Relaxed structures from a DFT study of interstitial C near the interface of SiO2 on the polar faces of 4H-SiC

They can include metastable forms and reference structures, such as a clean host or a free molecule. Learned potentials proposed many of the starting structures, and made any amorphous part.

A periodic cell (C92H8O63Si120, charge -1, net moment 1 μB), relaxed in r2SCAN:
283
Lattice="11.0972 0 0 -0.4268 11.089 0 -0.8096 0.6209 25.9901" pbc="T T T"
C 4.046 4.624 0.473
C 4.914 1.623 0.612
C 3.153 7.609 0.597
C 10.828 0.093 0.733
C 7.942 1.025 0.712
C 1.866 2.368 0.724
C 7.017 3.871 0.748
C 0.951 5.286 0.701
C 6.146 6.845 0.666
C 8.257 9.01 0.679
C 5.286 9.8 0.748
C 2.297 10.544 0.719
C 9.995 3.036 0.761
C 9.162 6.048 0.794
C 0.155 8.27 0.765
Si 2.733 5.837 1.142
Si 3.607 2.888 1.201
Si 1.437 0.645 1.344
Si 6.577 2.158 1.327
Si 5.726 5.112 1.267
Si 7.835 7.305 1.336
Si 4.864 8.067 1.299
Si 1.866 8.799 1.301
Si 7.014 10.305 1.25
Si 4.015 11.029 1.326
Si 0.587 3.563 1.362
Si 8.718 4.301 1.374
Si -0.247 6.568 1.414
Si 9.962 9.483 1.358
Si 9.613 1.348 1.474
C 3.603 2.891 3.118
C 2.725 5.824 3.087
C 1.44 0.653 3.216
C 6.575 2.134 3.211
C 0.599 3.594 3.237
C 8.715 4.341 3.243
C 5.715 5.092 3.16
C 7.854 7.306 3.216
C 4.863 8.048 3.171
C 1.868 8.784 3.179
C 9.977 9.507 3.237
C 7.016 10.297 3.167
C 4.012 11.022 3.198
C 9.582 1.372 3.305
C -0.247 6.556 3.265
Si 6.153 0.411 3.843
Si 3.153 1.176 3.803
Si 5.29 3.37 3.822
Si 2.323 4.107 3.801
Si 7.419 5.581 3.842
Si 4.425 6.312 3.779
Si 1.474 7.053 3.825
Si 6.57 8.561 3.821
Si 3.571 9.277 3.791
Si 0.189 1.88 3.9
Si 8.28 2.617 3.875
Si 10.426 4.827 3.878
Si 9.561 7.792 3.878
Si 0.597 10.013 3.853
Si 8.705 10.738 3.89
C 3.558 9.258 5.646
C 6.138 0.399 5.738
C 3.139 1.181 5.678
C 8.283 2.62 5.749
C 5.297 3.368 5.719
C 2.33 4.1 5.712
C 7.424 5.589 5.734
C 4.424 6.299 5.664
C 1.468 7.049 5.721
C 6.558 8.556 5.724
C 0.6 10.018 5.748
C 0.181 1.885 5.771
C 10.426 4.833 5.755
C 9.563 7.799 5.76
C 8.701 10.746 5.77
Si 3.952 10.994 6.239
Si 5.707 5.101 6.344
Si 4.825 8.029 6.264
Si 1.465 0.659 6.384
Si 9.566 1.391 6.384
Si 6.568 2.13 6.367
Si 3.608 2.861 6.388
Si 0.63 3.612 6.371
Si 8.71 4.349 6.368
Si 2.741 5.816 6.361
Si -0.239 6.563 6.364
Si 7.839 7.328 6.363
Si 1.88 8.777 6.362
Si 9.993 9.526 6.399
Si 6.988 10.268 6.425
C 3.815 10.818 8.032
C 4.722 8.083 8.12
C 6.608 2.166 8.225
C 8.724 4.367 8.247
C 5.7 5.159 8.232
C -0.239 6.565 8.243
C 7.843 7.359 8.244
C 1.443 0.672 8.279
C 9.604 1.429 8.257
C 3.654 2.802 8.282
C 0.653 3.62 8.251
C 2.737 5.793 8.264
C 1.846 8.745 8.26
C 10.037 9.529 8.286
C 7.207 10.334 8.295
C 4.588 9.544 8.418
Si 10.054 3.123 8.849
Si 6.974 3.884 8.824
Si 9.137 6.118 8.828
Si 7.909 0.982 8.924
Si 1.941 2.385 8.912
Si 4.032 4.555 8.9
Si 1.041 5.33 8.899
Si 6.111 6.917 8.867
Si 3.125 7.527 8.89
Si 0.18 8.277 8.897
Si 8.344 9.061 8.925
Si 2.243 10.481 8.875
Si -0.672 11.278 8.908
Si 5.028 1.407 8.98
Si 5.704 10.418 9.398
C 10.069 3.112 10.718
C 6.992 3.865 10.687
C 9.17 6.13 10.684
C 1.925 2.416 10.832
C 4.05 4.615 10.82
C 1.067 5.353 10.818
C 6.175 6.859 10.783
C 3.228 7.585 10.811
C 0.218 8.299 10.798
C 8.34 9.058 10.84
C 2.373 10.527 10.79
C -0.64 11.283 10.813
C 7.919 0.943 10.868
C 4.885 1.665 10.928
Si 8.74 4.363 11.109
C 5.431 9.815 11.109
Si 1.51 0.683 11.413
Si 5.78 5.11 11.385
Si 2.788 5.856 11.447
Si -0.242 6.569 11.4
Si 7.897 7.315 11.403
Si 1.93 8.808 11.415
Si 10.053 9.552 11.423
Si 9.624 1.444 11.476
Si 6.616 2.176 11.47
Si 3.616 2.913 11.511
Si 0.626 3.631 11.455
Si 4.939 8.077 11.504
Si 7.127 10.302 11.603
Si 4.056 11.021 11.559
C 8.754 4.348 12.838
C 1.509 0.691 13.285
C 5.831 5.095 13.283
C -0.264 6.544 13.309
C 7.92 7.285 13.313
C 1.909 8.806 13.301
C 10.054 9.573 13.303
C 6.642 2.19 13.417
C 0.588 3.641 13.419
C 2.804 5.872 13.364
C 9.619 1.47 13.47
C 3.596 2.942 13.491
C 4.942 8.058 13.466
C 7.094 10.308 13.462
C 4.031 10.996 13.475
Si 7.654 5.45 13.814
Si 8.379 2.892 13.906
Si 10.215 4.805 13.86
Si 4.57 6.306 13.95
Si 1.444 7.084 13.9
Si 9.624 7.825 13.872
Si 0.658 10.057 13.904
Si 6.195 0.446 14.016
Si 3.184 1.173 14.005
Si 0.257 1.892 14.01
Si 5.365 3.426 13.978
Si 6.692 8.536 14.024
Si 8.794 10.801 14.015
Si 2.266 4.212 14.05
Si 3.577 9.225 14.067
C 8.743 4.423 15.165
H 1.289 7.157 15.349
O 9.577 7.944 15.511
O 6.056 0.45 15.631
O 2.97 1.074 15.642
O 5.528 3.625 15.619
O 4.786 6.152 15.587
O 0.717 10.225 15.555
O 8.826 10.528 15.648
O 0.443 1.671 15.681
O 1.998 4.5 15.672
O 7.035 8.567 15.662
O 3.326 8.949 15.687
Si 1.549 0.563 16.247
Si 8.541 9.01 16.177
H 8.728 4.469 16.251
Si 5.186 4.903 16.548
H 10.402 1.749 17.098
Si 2.401 5.131 17.112
O 2.448 6.747 17.136
Si 3.082 8.245 17.136
Si 6.225 0.764 17.184
O 7.45 1.803 17.337
O 3.877 4.555 17.438
O 6.269 5.27 17.689
O 8.796 8.955 17.749
O 4.89 1.471 17.788
O 4.55 8.183 17.804
O 6.088 10.424 17.909
O 1.226 11.506 17.852
O 10.024 1.545 17.966
O 2.095 9.1 18.099
O 1.49 4.572 18.331
Si 8.613 2.161 18.398
O 8.723 3.78 18.549
O 8.947 6.482 18.729
Si 5.58 9.074 18.655
Si 8.394 7.989 18.971
Si 1.473 10.323 18.958
O 6.783 8.076 19.067
Si 4.545 2.221 19.184
O 2.977 2.593 19.304
Si 5.872 5.045 19.283
O 5.465 3.495 19.473
Si 8.693 5.081 19.513
Si 1.867 3.701 19.658
H 4.828 5.953 19.749
O 0.054 10.011 19.659
O 8.158 1.447 19.781
O 4.838 9.552 19.996
O 0.51 3.001 20.203
O 7.219 5.236 20.165
O 2.49 10.666 20.196
O 4.952 1.163 20.328
O 9.038 8.583 20.316
O 9.792 4.878 20.673
Si 4.044 10.759 20.692
Si 10.087 9.695 20.833
O 2.42 4.657 20.875
Si 8.661 1.166 21.284
Si -0.526 3.604 21.308
O 9.255 10.994 21.32
O 9.507 2.48 21.731
O 1.022 6.696 21.738
O -0.231 9.034 22.089
O 7.341 0.924 22.207
Si 1.638 5.255 22.17
O 4.512 10.65 22.239
O 0.408 4.215 22.505
Si 0.172 7.63 22.754
Si 5.614 11.521 23.069
O 9.936 6.794 23.186
O 2.525 5.535 23.491
O 5.212 1.581 23.809
O 1.123 7.891 24.041
O 8.814 4.445 24.072
O 4.064 3.692 24.183
O 3.921 8.163 24.242
O 6.658 8.244 24.242
O 2.611 1.559 24.327
O 9.748 2.02 24.296
O 5.074 5.974 24.28
O 2.362 10.093 24.297
O 8.692 10.36 24.305
O 6.15 10.655 24.307
O -0.02 11.23 24.3
Si 9.561 5.866 24.453
Si 3.667 5.172 24.588
Si 4.054 2.199 24.725
Si 2.427 8.542 24.746
Si 5.31 7.498 24.794
Si 7.302 9.658 24.821
Si 1.481 11.301 24.872
Si 9.614 11.612 24.865
Si 8.78 3.109 25.027
O 7.429 2.127 25.301
O -0.122 5.655 25.26
O 8.51 6.742 25.331
H 0.97 3.006 25.619
H 6.247 4.476 25.644
H 4.45 10.433 25.646
H -0.694 8.84 25.661

A periodic cell (C92H8O63Si120, charge -1, net moment 1 μB), relaxed in r2SCAN:
283
Lattice="11.0972 0 0 -0.4268 11.089 0 -0.8096 0.6209 25.9901" pbc="T T T"
C 4.053 4.62 0.489
C 4.921 1.618 0.628
C 3.159 7.606 0.605
C 10.837 0.095 0.744
C 7.949 1.024 0.722
C 1.875 2.366 0.739
C 0.96 5.285 0.712
C 6.151 6.843 0.676
C 8.262 9.011 0.685
C 2.305 10.543 0.734
C 10.003 3.035 0.769
C 7.023 3.871 0.762
C 9.169 6.048 0.799
C 0.163 8.269 0.772
C 5.292 9.798 0.761
Si 3.616 2.884 1.219
Si 2.744 5.836 1.157
Si 6.585 2.158 1.337
Si 5.73 5.112 1.284
Si 7.842 7.304 1.341
Si 4.87 8.064 1.309
Si 1.875 8.798 1.312
Si 7.019 10.304 1.262
Si 4.022 11.024 1.345
Si 1.447 0.644 1.361
Si 0.596 3.562 1.371
Si 8.726 4.3 1.381
Si -0.24 6.568 1.419
Si 9.969 9.482 1.363
Si 9.621 1.348 1.483
C 3.612 2.886 3.139
C 2.74 5.824 3.107
C 1.453 0.652 3.236
C 6.582 2.134 3.221
C 0.609 3.592 3.246
C 5.721 5.093 3.18
C 7.863 7.303 3.221
C 4.873 8.043 3.181
C 1.879 8.78 3.19
C 9.986 9.505 3.242
C 7.02 10.295 3.179
C 4.019 11.013 3.221
C 9.589 1.372 3.314
C 8.724 4.338 3.251
C -0.238 6.553 3.268
Si 3.168 1.17 3.833
Si 5.3 3.371 3.834
Si 2.332 4.108 3.813
Si 7.429 5.579 3.85
Si 4.44 6.321 3.814
Si 1.481 7.05 3.831
Si 6.576 8.554 3.83
Si 3.585 9.259 3.814
Si 6.157 0.414 3.856
Si 0.197 1.879 3.912
Si 8.286 2.615 3.886
Si 10.435 4.825 3.882
Si 9.569 7.789 3.88
Si 0.607 10.009 3.863
Si 8.713 10.736 3.892
C 3.169 1.172 5.724
C 5.307 3.373 5.732
C 2.338 4.108 5.724
C 7.437 5.584 5.74
C 4.449 6.32 5.716
C 1.474 7.043 5.72
C 6.576 8.55 5.727
C 3.576 9.222 5.668
C 6.144 0.405 5.751
C 0.187 1.884 5.784
C 8.285 2.618 5.763
C 10.436 4.831 5.757
C 9.575 7.795 5.76
C 0.612 10.016 5.756
C 8.709 10.744 5.768
Si 3.98 10.941 6.274
Si 1.477 0.66 6.393
Si 9.565 1.383 6.391
Si 6.568 2.136 6.388
Si 3.618 2.881 6.389
Si 0.637 3.612 6.38
Si 8.725 4.35 6.372
Si 5.725 5.099 6.367
Si 2.755 5.831 6.373
Si -0.228 6.559 6.365
Si 7.854 7.319 6.366
Si 4.873 8.045 6.38
Si 1.888 8.762 6.365
Si 10 9.523 6.394
Si 6.994 10.264 6.401
C 3.858 10.583 8.026
C 8.765 4.381 8.248
C -0.225 6.562 8.241
C 7.868 7.327 8.242
C 1.474 0.676 8.282
C 9.56 1.39 8.264
C 6.649 2.23 8.258
C 3.609 2.959 8.29
C 0.652 3.619 8.26
C 5.743 5.104 8.252
C 2.747 5.858 8.271
C 4.911 7.996 8.274
C 1.839 8.717 8.252
C 10.008 9.532 8.277
C 7.016 10.27 8.275
Si 7.053 3.911 8.848
Si 9.171 6.119 8.833
Si 7.832 0.92 8.928
Si 1.934 2.402 8.937
Si 10.045 3.104 8.855
Si 4.024 4.666 8.922
Si 1.053 5.345 8.909
Si 6.173 6.813 8.899
Si 3.194 7.57 8.91
Si 0.171 8.27 8.896
Si 8.292 9.051 8.899
Si 5.305 9.769 8.947
Si 2.249 10.431 8.852
Si -0.672 11.272 8.905
C 4.918 0.334 8.989
Si 4.99 2.026 9.129
C 10.06 3.104 10.721
C 7.021 3.882 10.709
C 9.18 6.135 10.687
C 7.866 0.934 10.848
C 1.932 2.429 10.849
C 4.042 4.657 10.842
C 1.058 5.353 10.825
C 6.185 6.826 10.803
C 3.2 7.582 10.828
C 0.204 8.305 10.791
C 8.311 9.054 10.8
C 2.337 10.534 10.753
C -0.658 11.286 10.8
C 5.342 9.717 10.875
C 4.921 1.828 11.033
Si 8.758 4.377 11.129
Si 4.075 11.049 11.347
Si 1.496 0.684 11.399
Si 5.788 5.107 11.413
Si -0.243 6.578 11.406
Si 7.893 7.312 11.399
Si 1.916 8.823 11.41
Si 10.025 9.553 11.398
Si 9.59 1.431 11.457
Si 6.651 2.219 11.53
Si 0.615 3.632 11.464
Si 2.766 5.874 11.468
Si 4.916 8.046 11.499
Si 7.021 10.272 11.453
Si 3.6 2.977 11.583
C 8.759 4.353 12.856
C 1.495 0.689 13.265
C 5.827 5.092 13.305
C -0.269 6.553 13.313
C 7.914 7.286 13.303
C 1.892 8.819 13.291
C 10.028 9.573 13.274
C 7.035 10.29 13.35
C 9.602 1.465 13.445
C 0.577 3.642 13.424
C 2.786 5.878 13.383
C 4.925 8.053 13.443
C 4.035 11.005 13.366
C 6.661 2.2 13.456
C 3.578 2.959 13.531
Si 7.654 5.455 13.824
Si 8.387 2.897 13.927
Si 10.216 4.815 13.874
Si 1.434 7.102 13.907
Si 9.609 7.832 13.86
Si 0.631 10.061 13.885
Si 8.74 10.791 13.943
Si 6.172 0.435 13.969
Si 3.185 1.154 13.962
Si 0.244 1.885 13.993
Si 5.363 3.427 14.007
Si 4.557 6.31 13.953
Si 6.669 8.538 13.981
Si 3.572 9.249 14.022
Si 2.246 4.219 14.078
C 8.755 4.436 15.181
H 1.268 7.191 15.353
O 9.554 7.964 15.496
O 0.674 10.222 15.539
O 6.038 0.418 15.594
O 2.976 1.018 15.601
O 5.526 3.639 15.645
O 4.776 6.169 15.59
O 7 8.574 15.621
O 8.749 10.536 15.582
O 0.448 1.673 15.661
O 1.965 4.514 15.693
O 3.327 8.969 15.652
Si 8.499 9.023 16.142
Si 1.545 0.553 16.22
H 8.741 4.486 16.267
Si 5.177 4.927 16.556
Si 6.212 0.754 17.143
H 10.399 1.758 17.082
Si 2.389 5.157 17.122
O 2.439 6.771 17.122
Si 3.082 8.267 17.103
O 7.441 1.792 17.308
O 3.866 4.58 17.442
O 6.26 5.304 17.694
O 8.759 8.97 17.715
O 1.649 0.43 17.828
O 4.882 1.469 17.756
O 4.545 8.192 17.78
O 10.012 1.55 17.946
O 6.08 10.425 17.889
O 2.1 9.124 18.072
Si 8.597 2.159 18.375
O 1.491 4.603 18.354
O 8.703 3.78 18.529
Si 5.573 9.078 18.637
O 8.936 6.486 18.705
Si 8.384 7.996 18.941
Si 1.475 10.339 18.937
O 6.773 8.079 19.057
Si 4.55 2.223 19.153
O 2.985 2.604 19.287
Si 5.872 5.05 19.284
O 5.478 3.493 19.439
Si 8.69 5.083 19.492
O 0.059 10.022 19.644
Si 1.876 3.707 19.661
O 8.153 1.447 19.764
H 4.824 5.942 19.772
O 4.833 9.554 19.981
O 0.521 2.997 20.201
O 7.222 5.238 20.161
O 2.491 10.683 20.176
O 4.962 1.167 20.299
O 9.043 8.589 20.28
O 9.798 4.875 20.644
Si 4.046 10.768 20.672
Si 10.088 9.697 20.812
O 2.431 4.645 20.893
Si 8.659 1.167 21.267
Si -0.527 3.604 21.293
O 9.251 10.992 21.305
O 9.505 2.48 21.718
O 1.036 6.693 21.744
O -0.235 9.027 22.069
O 7.341 0.927 22.198
Si 1.64 5.247 22.18
O 4.509 10.664 22.222
O 0.397 4.217 22.499
Si 0.179 7.633 22.749
Si 5.615 11.521 23.061
O 9.948 6.792 23.191
O 2.517 5.518 23.51
O 5.216 1.573 23.819
O 1.129 7.905 24.036
O 8.826 4.445 24.081
O 4.079 3.689 24.202
O 3.927 8.164 24.249
O 2.615 1.563 24.343
O 9.755 2.018 24.301
O 5.073 5.973 24.29
O 6.664 8.239 24.256
O 2.375 10.098 24.313
O 8.697 10.362 24.315
O 6.153 10.647 24.294
O -0.012 11.226 24.312
Si 9.575 5.865 24.459
Si 3.669 5.167 24.601
Si 4.062 2.194 24.739
Si 5.314 7.496 24.803
Si 2.433 8.544 24.752
Si 7.305 9.659 24.825
Si 1.489 11.303 24.886
Si 9.622 11.612 24.874
Si 8.789 3.108 25.034
O 7.437 2.126 25.311
O -0.107 5.657 25.269
O 8.523 6.742 25.337
H 0.983 3.001 25.634
H 6.247 4.48 25.658
H -0.682 8.841 25.668
H 4.454 10.435 25.659

A periodic cell (C92H8O63Si120), relaxed in r2SCAN:
283
Lattice="11.0972 0 0 -0.4268 11.089 0 -0.8096 0.6209 25.9901" pbc="T T T"
C 4.063 4.605 0.493
C 4.928 1.608 0.627
C 3.173 7.591 0.599
C 10.849 0.082 0.741
C 7.962 1.011 0.711
C 1.886 2.355 0.743
C 0.973 5.272 0.711
C 6.167 6.825 0.667
C 8.277 8.992 0.673
C 2.314 10.53 0.729
C 10.016 3.023 0.768
C 7.037 3.86 0.753
C 9.183 6.033 0.798
C 0.173 8.253 0.762
C 5.304 9.785 0.752
Si 3.625 2.869 1.222
Si 2.755 5.822 1.153
Si 7.037 10.288 1.237
Si 6.597 2.147 1.32
Si 5.743 5.097 1.275
Si 7.856 7.288 1.33
Si 4.887 8.046 1.29
Si 1.883 8.782 1.295
Si 9.982 9.467 1.349
Si 4.031 11.011 1.332
Si 1.458 0.632 1.355
Si 0.607 3.552 1.369
Si 8.739 4.285 1.377
Si -0.227 6.554 1.416
Si 9.632 1.337 1.475
C 2.751 5.81 3.112
C 1.464 0.642 3.239
C 6.594 2.124 3.206
C 3.619 2.865 3.155
C 0.62 3.584 3.25
C 5.732 5.073 3.179
C 7.878 7.287 3.215
C 4.894 8.022 3.164
C 1.884 8.766 3.174
C 10.001 9.491 3.233
C 7.045 10.278 3.156
C 4.033 10.995 3.214
C 9.599 1.364 3.312
C 8.734 4.324 3.252
C -0.225 6.541 3.271
Si 6.188 0.398 3.809
Si 3.177 1.145 3.838
Si 5.309 3.35 3.834
Si 2.342 4.094 3.819
Si 7.438 5.564 3.843
Si 4.453 6.302 3.801
Si 1.493 7.041 3.83
Si 6.596 8.541 3.809
Si 3.596 9.227 3.768
Si 0.205 1.874 3.906
Si 8.29 2.603 3.883
Si 10.442 4.816 3.882
Si 9.582 7.777 3.872
Si 0.619 9.998 3.851
Si 8.734 10.725 3.875
C 3.588 9.168 5.615
C 6.194 0.378 5.694
C 5.31 3.343 5.743
C 2.349 4.091 5.741
C 7.441 5.572 5.739
C 4.463 6.297 5.71
C 1.486 7.045 5.733
C 6.598 8.542 5.717
C 0.625 10.009 5.75
C 3.186 1.115 5.762
C 0.191 1.888 5.78
C 8.273 2.605 5.772
C 10.437 4.828 5.763
C 9.587 7.789 5.757
C 8.742 10.738 5.756
Si 4.04 10.865 6.147
Si 4.894 8.018 6.334
Si 1.458 0.652 6.396
Si 9.568 1.384 6.383
Si 6.556 2.092 6.393
Si 3.623 2.85 6.411
Si 0.637 3.615 6.383
Si 8.721 4.338 6.371
Si 5.732 5.075 6.36
Si 2.766 5.826 6.377
Si -0.218 6.559 6.365
Si 7.872 7.305 6.356
Si 1.909 8.776 6.358
Si 10.021 9.515 6.389
Si 7.047 10.254 6.379
C 4.405 10.653 7.884
C 5.733 5.091 8.25
C -0.206 6.591 8.244
C 7.883 7.322 8.236
C 4.927 8.018 8.244
C 1.333 0.732 8.28
C 9.531 1.418 8.26
C 6.542 2.103 8.301
C 3.595 2.936 8.321
C 0.635 3.653 8.265
C 8.728 4.356 8.252
C 2.76 5.887 8.28
C 1.925 8.849 8.264
C 10.053 9.533 8.278
C 7.171 10.261 8.277
C 4.101 0.284 8.765
Si 9.173 6.112 8.833
Si 7.865 0.923 8.942
Si 1.885 2.429 8.944
Si 10.033 3.12 8.861
Si 7 3.849 8.858
Si 4.021 4.658 8.935
Si 1.058 5.369 8.916
Si 6.191 6.802 8.89
Si 3.209 7.619 8.919
Si 0.222 8.308 8.898
Si 8.375 9.025 8.911
Si 5.538 9.687 8.884
Si 10.356 11.293 8.914
Si 2.084 10.602 8.976
Si 4.878 1.832 9.172
C 10.052 3.119 10.728
C 6.995 3.879 10.715
C 9.17 6.138 10.686
C 4.034 4.66 10.849
C 1.056 5.372 10.83
C 6.174 6.853 10.79
C 3.197 7.614 10.829
C 0.201 8.317 10.796
C 8.312 9.06 10.808
C 5.336 9.819 10.784
C -0.689 11.303 10.814
C 7.87 0.956 10.858
C 1.911 2.439 10.86
C 2.267 10.552 10.854
C 4.901 1.782 11.038
Si 8.74 4.381 11.132
Si 5.773 5.123 11.415
Si -0.253 6.587 11.411
Si 7.89 7.319 11.403
Si 10.02 9.566 11.415
Si 4.02 11.054 11.422
Si 1.444 0.716 11.452
Si 9.58 1.455 11.482
Si 6.632 2.221 11.542
Si 0.603 3.653 11.478
Si 2.764 5.891 11.474
Si 4.911 8.098 11.462
Si 1.889 8.824 11.451
Si 7.033 10.304 11.455
Si 3.588 2.975 11.585
C 8.742 4.363 12.858
C 1.468 0.712 13.302
C 5.816 5.109 13.298
C -0.283 6.565 13.315
C 7.903 7.297 13.3
C 1.875 8.824 13.322
C 10.019 9.586 13.286
C 7.024 10.304 13.343
C 0.564 3.661 13.436
C 2.78 5.896 13.384
C 4.922 8.088 13.408
C 4.021 11.008 13.386
C 9.588 1.483 13.465
C 6.642 2.211 13.461
C 3.569 2.967 13.53
Si 7.64 5.468 13.827
Si 8.368 2.913 13.939
Si 10.199 4.83 13.879
Si 4.553 6.334 13.942
Si 1.418 7.106 13.926
Si 9.597 7.843 13.868
Si 0.616 10.074 13.916
Si 6.165 0.448 13.983
Si 3.167 1.171 13.983
Si 0.227 1.91 14.029
Si 5.35 3.446 14.012
Si 6.663 8.553 13.977
Si 3.561 9.253 14.039
Si 8.73 10.805 13.954
Si 2.238 4.236 14.085
C 8.735 4.454 15.185
H 1.246 7.177 15.372
O 9.536 7.971 15.5
O 6.032 0.42 15.599
O 2.967 1.03 15.616
O 5.516 3.671 15.641
O 4.784 6.207 15.575
O 6.984 8.584 15.613
O 0.66 10.241 15.564
O 8.729 10.542 15.587
O 0.441 1.7 15.69
O 1.964 4.53 15.695
O 3.334 8.97 15.66
Si 1.535 0.572 16.248
Si 8.481 9.029 16.152
H 8.718 4.505 16.27
Si 5.176 4.965 16.554
H 10.406 1.776 17.118
Si 2.383 5.174 17.13
O 2.426 6.789 17.123
Si 3.083 8.277 17.121
Si 6.215 0.751 17.155
O 7.44 1.793 17.307
O 3.867 4.614 17.435
O 6.262 5.335 17.688
O 8.743 8.973 17.72
O 4.881 1.456 17.762
O 4.547 8.191 17.79
O 1.646 0.449 17.851
O 6.089 10.416 17.884
O 10.004 1.54 17.967
O 2.107 9.148 18.076
Si 8.59 2.162 18.385
O 1.489 4.612 18.356
O 8.702 3.784 18.522
Si 5.575 9.079 18.648
O 8.938 6.489 18.702
Si 8.381 7.995 18.951
Si 1.475 10.352 18.954
O 6.77 8.078 19.072
Si 4.555 2.229 19.154
O 2.992 2.619 19.274
Si 5.877 5.059 19.28
O 5.491 3.498 19.408
Si 8.694 5.085 19.49
O 0.058 10.022 19.648
Si 1.88 3.712 19.663
O 8.137 1.456 19.773
H 4.824 5.94 19.775
O 4.829 9.571 19.98
O 0.528 2.998 20.2
O 7.227 5.241 20.159
O 2.488 10.697 20.193
O 4.959 1.183 20.311
O 9.045 8.588 20.285
O 9.804 4.875 20.639
Si 4.045 10.783 20.681
Si 10.088 9.698 20.817
O 2.438 4.648 20.894
Si 8.659 1.171 21.27
Si -0.521 3.606 21.291
O 9.249 10.995 21.304
O 9.51 2.482 21.718
O 1.043 6.697 21.742
O -0.235 9.029 22.074
O 7.348 0.929 22.21
Si 1.644 5.25 22.178
O 4.513 10.67 22.229
O 0.401 4.221 22.498
Si 0.184 7.634 22.746
Si 5.625 11.516 23.067
O 9.957 6.789 23.192
O 2.52 5.519 23.513
O 5.232 1.563 23.84
O 1.134 7.903 24.035
O 8.84 4.436 24.08
O 4.074 3.677 24.196
O 3.941 8.149 24.244
O 6.68 8.219 24.244
O 2.62 1.552 24.34
O 9.778 2.01 24.299
O 5.081 5.954 24.288
O 2.395 10.087 24.314
O 8.709 10.352 24.308
O 6.163 10.629 24.293
O 0 11.205 24.309
Si 9.589 5.856 24.455
Si 3.673 5.156 24.595
Si 4.065 2.185 24.735
Si 2.446 8.53 24.742
Si 5.329 7.478 24.79
Si 7.319 9.64 24.81
Si 1.499 11.288 24.878
Si 9.634 11.599 24.865
Si 8.808 3.098 25.027
O 7.458 2.112 25.305
O -0.094 5.645 25.269
O 8.537 6.729 25.339
H 0.997 2.992 25.638
H 6.265 4.477 25.649
H 4.461 10.423 25.65
H -0.677 8.818 25.658
